Relaxed surfaces of BaO (P63/mmc)

Miller indices refer to the conventional cell with roughly a = 3.9 Å, c = 13.1 Å. A slab's termination, or an adsorbate's site, needn't be the most stable one. Unless it was free, the lattice is the bulk crystal's, which may come from another functional.

A (11-26) slab (64 Ba and 64 O atoms), relaxed in r2SCAN with the first 44 atoms held:
128
Lattice="13.3305 0 0 0 17.434 0 0 0 27.3344" pbc="T T F"
O 1.111 7.381 11.855
O 7.776 7.381 11.855
O 2.222 16.098 11.855
O 8.887 16.098 11.855
Ba 0 4.895 12.225
Ba 6.665 4.895 12.225
Ba 3.333 13.612 12.225
Ba 9.998 13.612 12.225
O 5.554 2.408 12.596
O 12.22 2.408 12.596
O 4.444 11.125 12.596
O 11.109 11.125 12.596
Ba 5.554 8.616 12.946
Ba 12.22 8.616 12.946
Ba 4.444 17.333 12.946
Ba 11.109 17.333 12.946
O 4.444 6.107 13.297
O 11.109 6.107 13.297
O 5.554 14.824 13.297
O 12.22 14.824 13.297
Ba 3.333 3.621 13.667
Ba 9.998 3.621 13.667
Ba 0 12.338 13.667
Ba 6.665 12.338 13.667
O 2.222 1.134 14.038
O 8.887 1.134 14.038
O 1.111 9.851 14.038
O 7.776 9.851 14.038
Ba 2.222 7.342 14.388
Ba 8.887 7.342 14.388
Ba 1.111 16.059 14.388
Ba 7.776 16.059 14.388
O 1.111 4.833 14.738
O 7.776 4.833 14.738
O 2.222 13.55 14.738
O 8.887 13.55 14.738
Ba 0 2.346 15.109
Ba 6.665 2.346 15.109
Ba 3.333 11.063 15.109
Ba 9.998 11.063 15.109
O 4.444 8.577 15.48
O 11.109 8.577 15.48
O 5.554 17.294 15.48
O 12.22 17.294 15.48
Ba 3.124 8.561 7.979
Ba 0.209 17.278 7.979
O 2.144 6.43 8.525
O 1.189 15.147 8.525
Ba 1.349 3.969 8.709
O 8.582 5.897 8.687
Ba 1.983 12.686 8.709
O 8.082 14.614 8.687
Ba 7.785 3.702 8.773
Ba 8.879 12.419 8.773
O 1.98 1.134 8.973
O 1.352 9.851 8.973
Ba 6.891 7.598 9.237
Ba 9.772 16.315 9.237
O 9.105 1.283 9.273
O 7.558 10 9.273
Ba 13.245 7.447 9.401
Ba 3.419 16.164 9.401
O 12.588 4.787 9.697
O 4.075 13.504 9.697
O 5.58 4.531 9.857
O 11.084 13.248 9.857
Ba 11.097 2.532 10.135
Ba 5.566 11.249 10.135
Ba 4.402 2.36 10.175
O 4.37 8.647 10.157
Ba 12.261 11.077 10.175
O 12.293 17.364 10.157
Ba 10.043 6.207 10.649
O 11.247 8.648 10.568
Ba 6.62 14.924 10.649
O 5.416 17.365 10.568
Ba 3.497 6.137 10.769
Ba 13.166 14.854 10.769
O 2.255 3.679 11.085
O 1.077 12.396 11.085
O 8.962 3.705 11.216
O 7.701 12.422 11.216
Ba 1.088 1.145 11.508
Ba 7.735 1.138 11.47
Ba 2.244 9.862 11.508
Ba 8.929 9.855 11.47
Ba 5.539 6.119 15.848
Ba 11.124 14.836 15.848
Ba 12.301 6.095 15.861
Ba 4.363 14.812 15.861
O 11.061 3.42 16.2
O 4.374 3.666 16.207
O 5.602 12.138 16.2
O 12.289 12.383 16.207
Ba 9.844 1.087 16.599
Ba 6.819 9.804 16.599
Ba 3.258 1.049 16.657
Ba 0.075 9.766 16.657
O 1.253 7.311 16.753
O 2.08 16.028 16.753
Ba 2.228 4.832 17.224
Ba 8.9 4.793 17.156
Ba 1.105 13.549 17.224
Ba 7.763 13.51 17.156
O 7.689 7.276 17.272
O 8.974 15.993 17.272
O 7.682 2.556 17.522
O 8.982 11.273 17.522
O 0.838 2.65 17.578
O 2.494 11.367 17.578
Ba 3.217 8.56 17.939
Ba 0.116 17.277 17.939
O 11.016 5.866 18.099
Ba 10.26 8.304 18.088
O 5.647 14.583 18.099
Ba 6.403 17.021 18.088
O 4.532 6.275 18.327
O 12.131 14.992 18.327
O 4.711 1.283 18.646
Ba 5.565 3.418 18.587
Ba 11.997 3.401 18.596
O 11.952 10 18.646
Ba 4.667 12.118 18.596
Ba 11.098 12.135 18.587
O 11.23 0.854 18.823
O 5.433 9.571 18.823
Ba 6.36 7.445 19.4
Ba 10.303 16.162 19.4

A (10-13) slab (32 Ba and 32 O atoms), relaxed in r2SCAN with the first 30 atoms held:
64
Lattice="7.6964 0 0 1.9241 16.4507 0 0 0 26.3862" pbc="T T F"
O 3.848 11.79 11.328
O 7.696 11.79 11.328
Ba 3.848 1.243 11.649
Ba 7.696 1.243 11.649
O 1.924 3.228 11.769
O 5.772 3.228 11.769
Ba 3.848 5.187 11.87
Ba 7.696 5.187 11.87
O 1.924 7.147 11.971
O 5.772 7.147 11.971
Ba 3.848 9.131 12.09
Ba 7.696 9.131 12.09
O 1.924 15.035 12.412
O 5.772 15.035 12.412
Ba 1.924 12.4 13.193
Ba 5.772 12.4 13.193
O 1.924 9.765 13.974
O 5.772 9.765 13.974
Ba 3.848 15.669 14.296
Ba 7.696 15.669 14.296
O 3.848 1.202 14.415
O 7.696 1.202 14.415
Ba 1.924 3.162 14.516
Ba 5.772 3.162 14.516
O 3.848 5.122 14.617
O 7.696 5.122 14.617
Ba 1.924 7.106 14.737
Ba 5.772 7.106 14.737
O 3.848 13.009 15.058
O 7.696 13.009 15.058
Ba 1.923 16.169 8.097
O 1.925 13.913 8.934
Ba 5.777 3.317 9.145
O 5.771 13.399 9.107
Ba 1.918 3.333 9.151
Ba 1.925 7.313 9.23
O 3.863 4.968 9.278
O 7.683 4.956 9.259
Ba 5.77 7.284 9.269
O 3.817 8.947 9.45
O 7.728 8.946 9.451
Ba 5.772 11.125 9.515
Ba 1.925 11.383 9.512
O 1.663 0.774 9.651
O 6.031 0.757 9.661
Ba 3.966 14.455 10.455
Ba 7.578 14.454 10.456
Ba 3.73 10.344 15.931
Ba 7.814 10.346 15.93
O 4.109 7.575 16.735
O 7.438 7.592 16.726
Ba 5.772 13.417 16.874
Ba 1.924 13.675 16.872
O 3.879 15.853 16.936
O 7.665 15.854 16.935
Ba 7.699 1.065 17.117
O 1.91 3.382 17.108
O 5.786 3.393 17.127
Ba 3.847 1.036 17.156
Ba 3.854 5.016 17.235
Ba 7.692 5.032 17.241
O 1.926 11.4 17.28
O 5.771 10.887 17.452
Ba 5.773 8.63 18.289
